Relaxed point defects in TiSiO4 (Cmcm)

Each is one defect in a periodic cell, named by the atoms that it adds and removes. Nearby atoms may have rearranged, and its site needn't be the most stable one. Unless it was free, the lattice is the bulk crystal's, which may come from another functional.

One O vacancy (O63Si16Ti16, charge +2), loosely relaxed in r2SCAN:
95
Lattice="10.6475 0 0 5.3238 -7.9241 -6.2019 5.3238 7.9241 -6.2019" pbc="T T T"
Ti 15.96 -0.003 -12.389
Si 13.356 -1.228 -10.856
Si 18.634 -1.13 -10.854
O 12.048 -0.212 -10.855
O 14.676 -0.23 -10.853
O 17.258 -0.208 -10.854
O 19.872 -0.006 -10.859
Si 19.935 1.883 -10.855
O 10.491 1.727 -9.656
O 18.659 -2.077 -9.558
O 13.349 -2.139 -9.532
O 15.951 1.867 -9.538
O 8.086 1.94 -9.407
Ti 15.962 -0.004 -9.313
O 10.667 -1.844 -9.157
Ti 10.879 0.047 -9.242
O 13.236 2.132 -9.068
Ti 13.523 3.968 -9.111
O 15.969 -1.838 -9.023
Si 8.044 1.141 -7.948
O 9.378 -3.75 -7.825
O 6.718 -3.719 -7.767
Si 10.708 -2.725 -7.836
O 9.374 0.179 -7.773
O 17.322 0.224 -7.823
O 6.696 4.193 -7.766
O 9.323 4.193 -7.833
Si 10.677 5.161 -7.801
O 12.021 -3.726 -7.745
O 14.647 -3.731 -7.671
Si 16.001 -2.764 -7.705
O 12.021 0.22 -7.7
O 14.679 0.256 -7.742
Si 13.344 1.226 -7.732
O 12.041 4.203 -7.741
O 14.698 4.174 -7.685
Si 16.032 5.195 -7.673
O 8.022 2.174 -6.721
O 10.644 -1.845 -6.495
O 10.647 6.089 -6.484
O 7.913 -5.787 -6.44
Ti 8.21 -3.957 -6.393
O 16.002 -1.805 -6.416
O 13.333 2.173 -6.441
O 15.996 6.075 -6.352
Ti 13.296 -3.835 -6.202
Ti 5.37 0.045 -6.22
Ti 10.583 -0.012 -6.194
Ti 8.022 3.941 -6.212
O 13.408 -5.981 -6.1
Ti 13.274 4.003 -6.137
O 10.619 -6.054 -5.969
O 10.64 1.832 -5.965
O 5.359 1.878 -5.967
O 8.023 5.783 -5.976
O 5.166 -6.194 -5.856
O 7.914 -2.213 -5.924
O 13.337 -2.072 -5.937
O 13.332 5.847 -5.949
Si 10.62 -5.134 -4.651
O 14.43 -4.294 -4.652
O 11.907 -4.1 -4.65
Si 7.937 -1.232 -4.651
Si 13.326 -1.08 -4.652
O 9.303 -0.277 -4.653
O 6.666 -0.186 -4.651
O 11.939 -0.208 -4.651
O 4.022 -0.145 -4.653
Si 10.648 2.747 -4.653
Si 5.335 2.801 -4.654
O 6.725 3.714 -4.654
O 9.293 3.696 -4.653
O 11.967 3.769 -4.653
O 14.634 3.772 -4.653
O 9.217 -4.206 -4.65
O 7.918 -2.211 -3.376
O 13.339 -2.071 -3.366
O 10.644 1.832 -3.34
O 5.363 1.878 -3.34
Ti 13.27 4.004 -3.162
Ti 13.294 -3.835 -3.11
Ti 5.367 0.047 -3.08
Ti 10.583 -0.009 -3.102
Ti 8.017 3.941 -3.102
O 5.352 -1.805 -2.888
O 2.683 2.172 -2.864
O 10.644 -1.844 -2.81
O 8.021 2.178 -2.582
O 12.017 0.222 -1.6
O 4.028 0.255 -1.562
Si 2.694 1.227 -1.572
O 6.669 0.231 -1.479
O 9.368 0.175 -1.532
Si 8.042 1.142 -1.357
Ti 0.223 0.045 -0.057

One O vacancy (O63Si16Ti16, charge +3, atomic moments summing to 0.9 μB), loosely relaxed in r2SCAN:
95
Lattice="10.6475 0 0 5.3238 -7.9241 -6.2019 5.3238 7.9241 -6.2019" pbc="T T T"
Ti 15.964 -0.006 -12.387
Si 13.376 -1.245 -10.855
Si 18.627 -1.148 -10.854
O 12.039 -0.242 -10.853
O 14.675 -0.231 -10.854
O 17.264 -0.215 -10.854
O 19.878 -0.016 -10.858
Si 19.848 1.899 -10.854
O 10.53 1.768 -9.778
O 18.673 -2.088 -9.554
O 13.344 -2.148 -9.528
O 15.963 1.865 -9.54
O 8.099 1.944 -9.417
Ti 15.965 -0.005 -9.312
O 10.673 -1.863 -9.155
Ti 10.872 -0.037 -9.249
O 13.236 2.131 -9.092
Ti 13.508 3.97 -9.12
O 15.97 -1.843 -9.028
Si 8.04 1.14 -7.961
O 9.371 -3.759 -7.82
O 6.712 -3.725 -7.76
Si 10.699 -2.751 -7.817
O 9.414 0.225 -7.843
O 17.335 0.214 -7.83
O 14.68 0.251 -7.752
Si 13.35 1.224 -7.759
O 6.691 4.189 -7.771
O 9.317 4.195 -7.841
Si 10.674 5.163 -7.802
O 12.017 -3.731 -7.74
O 14.641 -3.729 -7.661
Si 15.999 -2.762 -7.705
O 12.011 0.219 -7.743
O 12.035 4.198 -7.748
O 14.692 4.167 -7.69
Si 16.023 5.17 -7.694
O 8.03 2.166 -6.73
O 10.631 -1.823 -6.511
O 13.321 2.16 -6.459
O 10.648 6.083 -6.479
O 7.916 -5.789 -6.416
Ti 8.193 -3.953 -6.386
O 16 -1.803 -6.415
O 16.001 6.058 -6.355
Ti 13.292 -3.798 -6.199
Ti 5.373 0.045 -6.219
Ti 10.592 0.003 -6.185
Ti 8.023 3.93 -6.214
O 13.425 -5.978 -6.09
Ti 13.268 3.986 -6.142
O 10.634 -6.056 -5.968
O 10.638 1.838 -5.969
O 5.361 1.878 -5.974
O 8.016 5.776 -5.979
O 13.345 5.835 -5.953
O 7.923 -2.201 -5.93
O 13.324 -2.038 -5.944
O 5.204 -6.152 -5.733
Si 10.616 -5.133 -4.652
O 14.407 -4.267 -4.652
O 9.215 -4.202 -4.651
Si 7.938 -1.226 -4.652
Si 13.332 -1.055 -4.652
O 9.309 -0.263 -4.651
O 6.669 -0.18 -4.651
O 11.935 -0.187 -4.65
O 4.028 -0.13 -4.653
Si 5.334 2.792 -4.654
Si 10.644 2.754 -4.653
O 6.724 3.71 -4.654
O 9.287 3.694 -4.653
O 11.966 3.765 -4.653
O 14.627 3.757 -4.653
O 11.9 -4.086 -4.65
O 7.923 -2.202 -3.375
O 13.326 -2.038 -3.359
O 10.642 1.839 -3.335
O 5.365 1.879 -3.334
Ti 13.265 3.986 -3.161
Ti 13.287 -3.798 -3.113
Ti 5.372 0.048 -3.077
Ti 10.592 0.005 -3.111
Ti 8.015 3.93 -3.101
O 5.349 -1.803 -2.89
O 10.629 -1.822 -2.795
O 2.67 2.16 -2.845
O 8.029 2.168 -2.575
O 1.361 0.221 -1.554
O 4.03 0.25 -1.553
O 6.683 0.22 -1.473
O 9.41 0.223 -1.46
Si 2.701 1.224 -1.544
Si 8.039 1.142 -1.344
Ti 0.22 -0.042 -0.046

One Ti vacancy (O64Si16Ti15, charge -4), loosely relaxed in r2SCAN:
95
Lattice="10.6475 0 0 5.3238 -7.9241 -6.2019 5.3238 7.9241 -6.2019" pbc="T T T"
Ti 15.978 -0.014 -12.337
Si 18.672 -1.169 -10.861
O 17.307 -0.212 -10.89
Si 13.368 -1.161 -10.809
O 14.718 -0.191 -10.823
O 9.274 -0.182 -10.722
O 12.093 -0.184 -10.74
O 10.734 1.845 -9.731
O 18.604 -2.144 -9.58
Ti 10.697 -0.046 -9.566
O 16.01 1.859 -9.6
O 13.36 -2.106 -9.526
Ti 16.028 0.065 -9.223
O 10.643 -1.844 -9.058
O 16.05 -1.791 -9.1
O 8.075 2.089 -9.077
O 13.325 2.118 -9.058
O 17.19 3.965 -8.064
O 14.694 -3.688 -7.897
O 12.039 -3.765 -7.82
O 6.74 -3.703 -7.782
O 9.354 -3.749 -7.751
Si 10.751 -2.779 -7.762
Si 16.039 -2.758 -7.826
O 14.666 0.233 -7.761
Si 13.284 1.168 -7.758
O 14.516 4.129 -7.774
O 11.956 0.232 -7.747
O 6.648 0.289 -7.72
Si 8.026 1.278 -7.695
O 11.906 4.15 -7.74
O 9.171 4.252 -7.728
Si 15.922 4.985 -7.749
Si 10.549 5.119 -7.73
O 9.303 0.26 -7.627
O 13.17 -5.877 -6.453
O 16.02 -1.832 -6.509
O 13.305 2.123 -6.459
O 7.874 2.301 -6.465
O 7.901 -5.805 -6.445
O 10.682 -1.874 -6.446
O 10.679 6.083 -6.447
Ti 7.461 4.179 -6.283
O 15.571 -5.193 -6.194
Ti 13.826 -4.173 -6.166
Ti 8.048 -3.949 -6.24
Ti 10.648 -0.002 -6.201
Ti 13.174 3.953 -6.201
O 5.716 5.19 -6.235
Ti 5.326 -0.016 -6.13
O 10.595 -6.072 -5.994
O 13.382 5.8 -5.962
O 13.436 -2.295 -5.942
O 7.994 -2.126 -5.942
O 5.285 1.847 -5.94
O 10.614 1.863 -5.942
O 8.126 5.861 -5.932
O 11.993 -0.261 -4.771
Si 10.736 -5.123 -4.709
Si 5.362 -4.994 -4.677
O 9.372 -4.157 -4.658
O 12.108 -4.246 -4.698
O 6.772 -4.138 -4.654
Si 13.271 -1.276 -4.71
O 14.651 -0.284 -4.684
O 11.96 3.742 -4.668
Si 8.01 -1.172 -4.638
O 6.632 -0.232 -4.646
O 9.337 -0.235 -4.647
Si 5.273 2.763 -4.622
Si 10.577 2.773 -4.627
O 14.578 3.714 -4.631
O 9.292 3.762 -4.552
O 6.621 3.69 -4.53
O 4.095 -3.974 -4.363
O 7.957 -2.126 -3.344
O 13.22 -2.089 -3.331
O 5.257 1.79 -3.348
O 10.669 1.834 -3.335
Ti 8.02 -3.971 -3.13
Ti 13.304 -3.966 -3.121
Ti 2.717 3.963 -3.108
Ti 7.997 3.958 -3.117
Ti 5.251 -0.031 -3.032
O 7.936 2.107 -2.86
O 5.283 -1.867 -2.839
Ti 10.598 0.037 -2.838
O 2.691 2.141 -2.826
O 10.558 -1.855 -2.696
O 9.201 0.174 -1.661
O 12.024 0.164 -1.681
O 6.574 0.189 -1.574
Si 7.93 1.155 -1.582
O 3.988 0.215 -1.518
Si 2.616 1.165 -1.545

One Ti vacancy (O64Si16Ti15, charge -3, atomic moments summing to 0.8 μB), loosely relaxed in r2SCAN:
95
Lattice="10.6475 0 0 5.3238 -7.9241 -6.2019 5.3238 7.9241 -6.2019" pbc="T T T"
Ti 15.995 -0.026 -12.251
Si 13.363 -1.177 -10.751
Si 18.673 -1.178 -10.794
O 14.712 -0.203 -10.795
O 17.306 -0.225 -10.838
O 9.277 -0.194 -10.67
O 12.094 -0.193 -10.673
O 10.671 1.865 -9.655
O 15.994 1.863 -9.598
O 13.364 -2.122 -9.456
O 18.589 -2.141 -9.507
Ti 10.69 -0.035 -9.51
O 15.998 -1.789 -9.053
Ti 16.011 0.077 -9.148
O 8.071 2.082 -9.11
O 10.644 -1.86 -9.036
O 13.282 2.108 -9.043
O 17.23 3.969 -8.196
Si 15.932 4.948 -7.882
O 17.308 -3.718 -7.763
Si 15.975 -2.739 -7.766
O 14.508 4.125 -7.85
O 9.198 4.266 -7.81
Si 10.569 5.157 -7.763
O 9.311 -3.753 -7.733
O 11.974 -3.761 -7.698
O 14.649 -3.708 -7.745
Si 10.655 -2.761 -7.727
O 11.949 0.231 -7.701
O 6.65 0.312 -7.702
O 14.659 0.259 -7.728
Si 13.27 1.179 -7.724
Si 8.018 1.296 -7.705
O 11.91 4.172 -7.749
O 9.299 0.28 -7.625
O 15.993 -1.791 -6.465
O 7.896 2.356 -6.498
O 10.669 6.097 -6.46
O 7.865 -5.843 -6.412
O 13.493 -5.844 -6.393
O 10.631 -1.852 -6.414
O 13.312 2.144 -6.434
Ti 7.421 4.208 -6.378
Ti 7.971 -3.939 -6.329
Ti 13.283 -3.917 -6.3
Ti 13.239 4 -6.317
O 5.708 5.142 -6.348
O 15.938 -5.86 -6.231
Ti 10.61 0.017 -6.188
O 10.64 -6.071 -6.002
O 13.339 -2.107 -5.976
Ti 5.322 0.01 -6.048
O 7.959 -2.145 -5.931
O 5.317 1.888 -5.941
O 10.616 1.882 -5.941
O 8.118 5.825 -5.87
O 13.383 5.802 -5.911
Si 5.306 -5.149 -4.756
O 12.01 -4.186 -4.758
Si 10.668 -5.128 -4.709
O 6.661 -4.178 -4.724
O 9.297 -4.194 -4.671
O 14.648 -4.136 -4.725
Si 13.274 -1.162 -4.66
O 9.317 -0.221 -4.667
O 11.956 -0.213 -4.689
O 12.012 3.739 -4.67
Si 8.005 -1.179 -4.63
O 3.994 -0.201 -4.644
O 6.65 -0.205 -4.626
Si 5.31 2.796 -4.62
Si 10.662 2.755 -4.612
O 3.967 3.742 -4.621
O 6.668 3.721 -4.544
O 9.398 3.779 -4.487
O 7.939 -2.153 -3.355
O 13.304 -2.13 -3.393
O 5.308 1.829 -3.339
O 10.708 1.831 -3.313
Ti 2.765 -4 -3.198
Ti 7.936 -4.016 -3.242
Ti 8.096 3.933 -3.204
Ti 13.323 3.936 -3.204
O 5.315 -1.821 -2.861
Ti 5.341 0.04 -2.925
Ti 10.659 0.009 -2.881
O 10.578 -1.881 -2.813
O 2.708 2.157 -2.783
O 7.957 2.15 -2.781
O 9.237 0.117 -1.722
O 12.096 0.094 -1.732
O 4.036 0.237 -1.496
O 6.642 0.249 -1.49
Si 2.636 1.147 -1.524
Si 8.046 1.166 -1.515

One Si vacancy (O64Si15Ti16, charge -4), loosely relaxed in r2SCAN:
95
Lattice="10.6475 0 0 5.3238 -7.9241 -6.2019 5.3238 7.9241 -6.2019" pbc="T T T"
Si 13.279 -1.154 -10.853
Si 18.665 -1.153 -10.854
O 14.67 -0.222 -10.854
O 17.273 -0.222 -10.852
O 12.012 -0.134 -10.852
O 19.931 -0.134 -10.853
O 13.327 -2.1 -9.557
O 18.619 -2.101 -9.56
O 15.973 1.827 -9.556
O 10.651 1.855 -9.358
Ti 8.028 -3.935 -9.268
Ti 13.265 -3.935 -9.267
Ti 15.973 -0.004 -9.301
Ti 10.645 0.208 -9.339
O 10.647 -1.831 -9.098
O 15.971 -1.842 -9.044
O 7.955 2.09 -9.021
O 13.339 2.089 -9.023
O 14.629 -3.754 -7.774
O 17.317 -3.754 -7.776
O 9.31 -3.749 -7.811
O 11.984 -3.749 -7.812
Si 15.972 -2.808 -7.758
Si 10.648 -2.747 -7.823
O 9.293 0.194 -7.672
O 12.002 0.194 -7.672
O 14.667 0.207 -7.732
O 17.276 0.208 -7.73
Si 7.985 1.183 -7.705
Si 13.311 1.182 -7.707
O 6.659 4.174 -7.693
O 9.303 4.17 -7.729
O 11.992 4.17 -7.731
O 14.634 4.175 -7.694
Si 10.648 5.115 -7.746
Si 15.971 5.176 -7.683
O 8.016 -5.834 -6.485
O 13.281 -5.835 -6.483
O 10.648 -1.868 -6.463
O 15.974 -1.867 -6.455
O 10.649 6.081 -6.461
O 7.964 2.118 -6.405
O 13.334 2.119 -6.409
O 15.972 6.092 -6.408
Ti 5.326 -7.719 -6.162
O 5.32 -6.069 -6.151
Ti 5.324 -0.026 -6.194
Ti 10.649 -0.025 -6.227
Ti 7.943 3.988 -6.239
Ti 13.354 3.989 -6.239
Ti 10.647 7.919 -6.204
Ti 7.872 -4.009 -6.107
Ti 13.428 -4.011 -6.109
O 8.002 -2.116 -5.983
O 13.291 -2.117 -5.982
O 10.648 -6.097 -5.95
O 5.321 1.818 -5.938
O 10.646 1.832 -5.946
O 8 5.822 -5.945
O 13.292 5.824 -5.948
Si 10.649 -5.143 -4.652
O 9.313 -4.197 -4.653
O 11.984 -4.197 -4.651
O 6.806 -4.092 -4.655
O 14.488 -4.092 -4.65
Si 8.01 -1.224 -4.652
Si 13.285 -1.225 -4.652
O 4.005 -0.251 -4.652
O 6.642 -0.251 -4.652
O 9.333 -0.237 -4.653
O 11.962 -0.237 -4.651
Si 5.324 2.784 -4.652
Si 10.648 2.786 -4.652
O 6.657 3.751 -4.652
O 11.993 3.75 -4.653
O 14.638 3.751 -4.651
O 9.302 3.75 -4.65
O 5.326 1.818 -3.365
O 10.649 1.831 -3.358
O 8.004 -2.117 -3.322
O 13.294 -2.116 -3.321
Ti 2.776 -4.01 -3.194
Ti 7.865 -4.012 -3.198
Ti 5.324 -0.026 -3.11
Ti 10.646 -0.025 -3.073
O 2.685 2.118 -2.898
O 7.961 2.119 -2.895
O 5.322 -1.867 -2.848
O 10.646 -1.87 -2.842
O 4.02 0.208 -1.573
O 6.628 0.206 -1.571
O 9.293 0.194 -1.631
O 12.002 0.194 -1.631
Si 2.664 1.182 -1.598
Si 7.984 1.181 -1.597

One Si vacancy (O64Si15Ti16, charge -3, atomic moments summing to 0.8 μB), loosely relaxed in r2SCAN:
95
Lattice="10.6475 0 0 5.3238 -7.9241 -6.2019 5.3238 7.9241 -6.2019" pbc="T T T"
Si 13.288 -1.158 -10.852
Si 18.656 -1.158 -10.855
O 14.665 -0.214 -10.855
O 17.278 -0.215 -10.852
O 11.997 -0.148 -10.853
O 19.947 -0.148 -10.854
O 13.31 -2.097 -9.552
O 18.636 -2.099 -9.556
O 15.971 1.837 -9.552
O 10.649 1.849 -9.375
Ti 8.021 -3.943 -9.269
Ti 13.273 -3.943 -9.27
Ti 15.972 0.001 -9.301
Ti 10.645 0.145 -9.332
O 10.646 -1.842 -9.092
O 15.97 -1.838 -9.053
O 8 2.083 -9.039
O 13.292 2.082 -9.041
O 9.311 -3.757 -7.811
O 11.986 -3.755 -7.81
O 14.63 -3.751 -7.773
O 17.315 -3.75 -7.775
Si 10.648 -2.772 -7.802
Si 15.972 -2.798 -7.762
O 9.305 0.192 -7.692
O 11.989 0.193 -7.692
O 14.663 0.214 -7.74
O 17.279 0.215 -7.739
Si 7.99 1.18 -7.717
Si 13.305 1.179 -7.718
O 6.661 4.168 -7.696
O 9.304 4.175 -7.73
O 11.989 4.173 -7.732
O 14.633 4.169 -7.695
Si 10.647 5.125 -7.742
Si 15.971 5.153 -7.704
O 7.972 -5.841 -6.466
O 13.327 -5.842 -6.464
O 10.649 -1.868 -6.464
O 15.974 -1.858 -6.458
O 10.649 6.085 -6.452
O 7.973 2.117 -6.417
O 13.325 2.119 -6.42
O 15.973 6.084 -6.414
Ti 5.327 -7.78 -6.17
Ti 5.324 -0.02 -6.194
Ti 10.648 -0.024 -6.217
Ti 7.95 3.981 -6.237
Ti 13.347 3.982 -6.236
O 5.322 -6.075 -6.133
Ti 7.868 -3.994 -6.107
Ti 13.433 -3.994 -6.106
O 10.647 -6.087 -5.953
O 8.003 -2.109 -5.983
O 13.289 -2.109 -5.984
O 13.309 5.827 -5.953
O 5.322 1.823 -5.942
O 10.646 1.83 -5.947
O 7.984 5.826 -5.95
Si 10.647 -5.137 -4.652
O 9.306 -4.195 -4.652
O 11.988 -4.195 -4.651
O 6.799 -4.078 -4.654
O 14.498 -4.077 -4.651
Si 8.005 -1.216 -4.651
Si 13.29 -1.216 -4.652
O 4.006 -0.242 -4.651
O 6.642 -0.242 -4.652
O 9.333 -0.231 -4.652
O 11.962 -0.231 -4.651
Si 5.324 2.783 -4.652
Si 10.648 2.786 -4.652
O 6.661 3.748 -4.652
O 14.635 3.749 -4.651
O 9.301 3.75 -4.65
O 11.994 3.75 -4.653
O 5.326 1.823 -3.361
O 10.649 1.83 -3.357
O 8.006 -2.11 -3.32
O 13.292 -2.109 -3.32
Ti 2.781 -3.994 -3.199
Ti 7.862 -3.995 -3.196
Ti 5.324 -0.02 -3.11
Ti 10.647 -0.023 -3.083
O 2.675 2.117 -2.886
O 7.97 2.118 -2.882
O 5.322 -1.858 -2.844
O 10.646 -1.868 -2.84
O 4.017 0.215 -1.565
O 6.632 0.213 -1.563
O 9.307 0.193 -1.611
O 11.99 0.192 -1.611
Si 2.658 1.18 -1.587
Si 7.99 1.179 -1.585
Ti 5.323 0.001 -0.003

One interstitial O atom (O65Si16Ti16, charge -2), loosely relaxed in r2SCAN:
97
Lattice="10.6475 0 0 5.3238 -7.9241 -6.2019 5.3238 7.9241 -6.2019" pbc="T T T"
Si 13.279 -1.157 -10.917
O 11.932 -0.196 -10.881
O 14.604 -0.181 -10.908
O 17.265 -0.198 -10.888
Si 18.596 -1.162 -10.825
O 9.304 -0.199 -10.836
O 13.286 -2.115 -9.617
O 10.667 1.852 -9.56
O 15.907 1.871 -9.596
O 18.617 -2.108 -9.526
Ti 10.622 0.02 -9.297
Ti 15.817 0.035 -9.294
Ti 13.306 -3.93 -9.238
Ti 7.98 3.868 -9.205
O 15.918 -1.855 -9.116
O 10.657 -1.842 -9.075
O 13.288 2.194 -9.045
O 8.018 2.078 -8.933
O 17.175 0.304 -8.053
O 9.307 -3.756 -7.783
O 17.296 -3.75 -7.793
O 14.62 -3.726 -7.753
Si 10.639 -2.772 -7.77
Si 15.967 -2.749 -7.793
O 9.429 0.232 -7.799
O 14.637 0.238 -7.779
Si 13.333 1.238 -7.765
O 14.609 4.222 -7.763
O 11.989 -3.732 -7.749
O 11.998 0.237 -7.748
O 6.641 4.173 -7.734
O 9.298 4.182 -7.72
O 11.994 4.222 -7.746
Si 10.621 5.156 -7.711
Si 15.974 5.157 -7.744
Si 7.972 1.033 -7.586
O 13.309 -5.794 -6.489
O 10.644 -1.831 -6.467
O 16.031 -1.821 -6.484
O 8.038 2.282 -6.52
O 7.953 -5.861 -6.369
O 13.321 2.138 -6.433
O 10.645 6.07 -6.395
O 15.938 6.088 -6.436
Ti 7.968 -3.98 -6.272
Ti 13.304 3.991 -6.266
Ti 10.674 -7.917 -6.199
Ti 15.945 -7.916 -6.2
Ti 5.655 0.006 -6.197
O 7.606 0.014 -6.197
Ti 10.768 0.008 -6.2
Ti 13.304 -3.982 -6.124
Ti 7.971 3.994 -6.119
O 5.288 -6.071 -5.969
O 10.64 -6.057 -6.01
O 13.318 -2.125 -5.978
O 7.949 5.878 -6.037
O 8.038 -2.262 -5.889
O 5.378 1.835 -5.927
O 10.64 1.848 -5.939
O 13.308 5.808 -5.92
Si 7.974 -1.018 -4.818
Si 5.327 -5.142 -4.66
Si 10.618 -5.143 -4.694
O 6.641 -4.156 -4.673
O 9.297 -4.167 -4.683
O 11.991 -4.208 -4.662
O 12.001 -0.221 -4.658
O 11.991 3.746 -4.659
O 14.619 3.738 -4.654
O 14.609 -4.207 -4.64
Si 13.335 -1.225 -4.646
O 3.996 -0.229 -4.631
O 9.434 -0.219 -4.606
Si 5.32 2.762 -4.617
Si 10.64 2.787 -4.635
O 6.647 3.763 -4.613
O 9.309 3.77 -4.621
O 6.523 -0.303 -4.349
O 8.026 -2.065 -3.473
O 13.291 -2.182 -3.366
O 5.274 1.865 -3.295
O 10.662 1.858 -3.329
Ti 7.984 -3.852 -3.186
Ti 13.307 3.947 -3.155
Ti 5.168 -0.021 -3.103
Ti 10.626 -0.003 -3.104
O 7.965 2.121 -2.883
O 5.252 -1.858 -2.808
O 10.664 -1.836 -2.844
O 2.639 2.128 -2.789
O 9.304 0.215 -1.571
Si 7.947 1.176 -1.584
O 3.954 0.192 -1.497
O 6.617 0.21 -1.518
O 11.931 0.213 -1.521
Si 2.631 1.171 -1.488

One interstitial O atom (O65Si16Ti16, charge -1, atomic moments summing to 0.9 μB), loosely relaxed in r2SCAN:
97
Lattice="10.6475 0 0 5.3238 -7.9241 -6.2019 5.3238 7.9241 -6.2019" pbc="T T T"
Si 13.277 -1.159 -10.904
O 11.934 -0.198 -10.881
O 14.606 -0.187 -10.901
O 17.263 -0.203 -10.884
Si 18.599 -1.167 -10.823
O 9.303 -0.2 -10.835
O 13.287 -2.117 -9.608
O 10.669 1.852 -9.556
O 15.914 1.864 -9.585
O 18.615 -2.108 -9.52
Ti 10.63 0.015 -9.304
Ti 15.821 0.022 -9.312
Ti 13.308 -3.934 -9.23
Ti 7.982 3.903 -9.217
O 15.92 -1.853 -9.102
O 10.654 -1.842 -9.072
O 8.013 2.101 -8.964
O 13.299 2.174 -9.043
O 17.201 0.272 -8.038
O 9.302 -3.752 -7.767
O 11.988 -3.734 -7.752
O 14.623 -3.732 -7.753
O 17.303 -3.746 -7.771
Si 10.638 -2.771 -7.764
Si 15.968 -2.759 -7.784
O 9.414 0.226 -7.803
O 14.653 0.236 -7.762
Si 13.335 1.229 -7.751
O 11.99 4.213 -7.75
O 14.612 4.212 -7.76
O 12 0.231 -7.745
Si 7.984 1.07 -7.651
O 6.649 4.176 -7.731
O 9.294 4.18 -7.719
Si 10.624 5.156 -7.721
Si 15.972 5.158 -7.745
O 13.306 -5.793 -6.488
O 10.642 -1.83 -6.46
O 16.027 -1.818 -6.478
O 8.022 2.225 -6.495
O 7.953 -5.844 -6.385
O 13.326 2.137 -6.427
O 10.641 6.073 -6.408
O 15.943 6.088 -6.436
Ti 7.974 -3.986 -6.267
Ti 13.3 3.994 -6.269
Ti 10.688 -7.918 -6.201
Ti 15.936 -7.916 -6.201
Ti 5.573 0.006 -6.2
O 7.609 0.015 -6.199
Ti 10.769 0.008 -6.201
Ti 13.302 -3.984 -6.124
Ti 7.971 4.003 -6.125
O 5.291 -6.072 -5.967
O 10.634 -6.06 -5.999
O 13.321 -2.123 -5.983
O 7.953 5.86 -6.021
O 8.011 -2.207 -5.913
O 5.376 1.832 -5.931
O 10.641 1.846 -5.945
O 13.306 5.808 -5.92
Si 7.984 -1.054 -4.756
Si 5.326 -5.142 -4.657
Si 10.622 -5.143 -4.684
O 6.65 -4.161 -4.674
O 9.295 -4.164 -4.684
O 11.99 -4.2 -4.657
Si 13.335 -1.215 -4.657
O 12 -0.216 -4.659
O 11.989 3.748 -4.655
O 14.62 3.743 -4.651
O 14.613 -4.197 -4.641
O 4.006 -0.224 -4.644
O 9.415 -0.212 -4.604
Si 5.319 2.772 -4.624
Si 10.638 2.786 -4.641
O 6.654 3.759 -4.637
O 9.302 3.766 -4.637
O 6.548 -0.268 -4.365
O 13.298 -2.161 -3.366
O 8.02 -2.087 -3.443
O 5.277 1.864 -3.306
O 10.658 1.858 -3.333
Ti 7.983 -3.885 -3.175
Ti 13.307 3.949 -3.163
Ti 5.169 -0.007 -3.089
Ti 10.628 0.001 -3.099
O 7.963 2.121 -2.888
O 5.261 -1.852 -2.821
O 10.664 -1.836 -2.847
O 2.639 2.128 -2.799
O 9.303 0.215 -1.571
Si 7.95 1.18 -1.585
O 3.954 0.197 -1.505
O 6.615 0.215 -1.522
O 11.931 0.214 -1.522
Si 2.627 1.173 -1.501

One interstitial Ti atom (O64Si16Ti17, charge +4), loosely relaxed in r2SCAN:
97
Lattice="10.6475 0 0 5.3238 -7.9241 -6.2019 5.3238 7.9241 -6.2019" pbc="T T T"
Ti 16.019 -0.002 -12.372
Si 18.658 -1.191 -10.855
Si 13.307 -1.076 -10.855
O 9.327 -0.191 -10.855
O 11.963 -0.158 -10.854
O 14.68 -0.19 -10.856
O 17.304 -0.209 -10.854
O 13.303 -2.064 -9.567
O 18.639 -2.103 -9.537
O 15.981 1.836 -9.541
O 10.631 1.863 -9.535
Ti 18.595 -3.929 -9.274
Ti 10.624 0.021 -9.317
Ti 16.027 0 -9.33
Ti 13.337 3.926 -9.321
Ti 13.351 -3.785 -9.191
O 10.661 -1.82 -9.062
O 13.31 2.102 -9.055
O 15.958 -1.837 -9.041
O 7.958 2.148 -8.977
O 6.671 -3.776 -7.76
O 9.305 -3.748 -7.756
O 12 -3.719 -7.797
O 14.631 -3.743 -7.77
Si 16.002 -2.792 -7.756
O 9.323 0.195 -7.768
Si 7.97 1.118 -7.762
O 11.997 4.149 -7.752
O 14.631 4.177 -7.753
Si 10.681 5.133 -7.757
Si 15.95 5.179 -7.758
Si 10.622 -2.745 -7.748
O 11.953 0.234 -7.73
O 14.621 0.195 -7.741
O 17.254 0.192 -7.732
Si 13.288 1.212 -7.726
O 6.68 4.205 -7.713
O 9.309 4.182 -7.738
O 7.988 -5.823 -6.452
O 13.281 -5.775 -6.535
O 10.641 6.088 -6.472
O 15.974 -1.888 -6.413
O 10.631 -1.824 -6.426
O 8.028 2.008 -6.364
O 13.39 2.12 -6.409
O 15.991 6.104 -6.445
Ti 15.778 -0.094 -6.281
Ti 8.039 4.14 -6.31
Ti 15.942 -7.902 -6.188
Ti 8.009 -3.998 -6.191
Ti 13.298 -3.969 -6.15
Ti 10.68 0.034 -6.25
Ti 13.274 3.997 -6.238
O 5.303 -6.06 -5.97
O 10.654 -6.087 -5.974
O 7.987 -2.136 -5.981
O 13.29 -2.118 -5.972
O 10.66 1.864 -5.958
O 13.314 5.822 -5.972
O 5.529 1.774 -5.862
O 7.981 5.863 -5.944
Si 10.638 -5.169 -4.656
Si 5.333 -5.145 -4.652
O 6.681 -4.18 -4.653
O 9.306 -4.187 -4.655
O 11.992 -4.189 -4.654
O 14.608 -4.18 -4.653
Si 8.006 -1.271 -4.654
Si 13.238 -1.199 -4.654
O 6.653 -0.225 -4.652
O 11.906 -0.218 -4.652
O 14.607 -0.216 -4.656
O 9.12 -0.023 -4.655
Ti 7.402 1.539 -4.657
Si 5.212 2.823 -4.654
Si 10.667 2.809 -4.655
O 6.736 3.571 -4.655
O 9.243 3.691 -4.656
O 11.986 3.795 -4.656
O 14.611 3.801 -4.654
O 5.523 1.778 -3.443
O 10.663 1.864 -3.35
O 7.992 -2.135 -3.325
O 13.296 -2.118 -3.336
Ti 13.287 -3.967 -3.147
Ti 10.682 0.035 -3.055
Ti 5.138 -0.09 -3.017
O 5.322 -1.887 -2.897
O 10.631 -1.823 -2.878
O 8.022 2.01 -2.945
O 2.737 2.12 -2.896
O 3.971 0.193 -1.564
O 6.605 0.191 -1.58
O 11.951 0.235 -1.575
Si 2.639 1.212 -1.579
O 9.322 0.199 -1.539
Si 7.966 1.119 -1.548
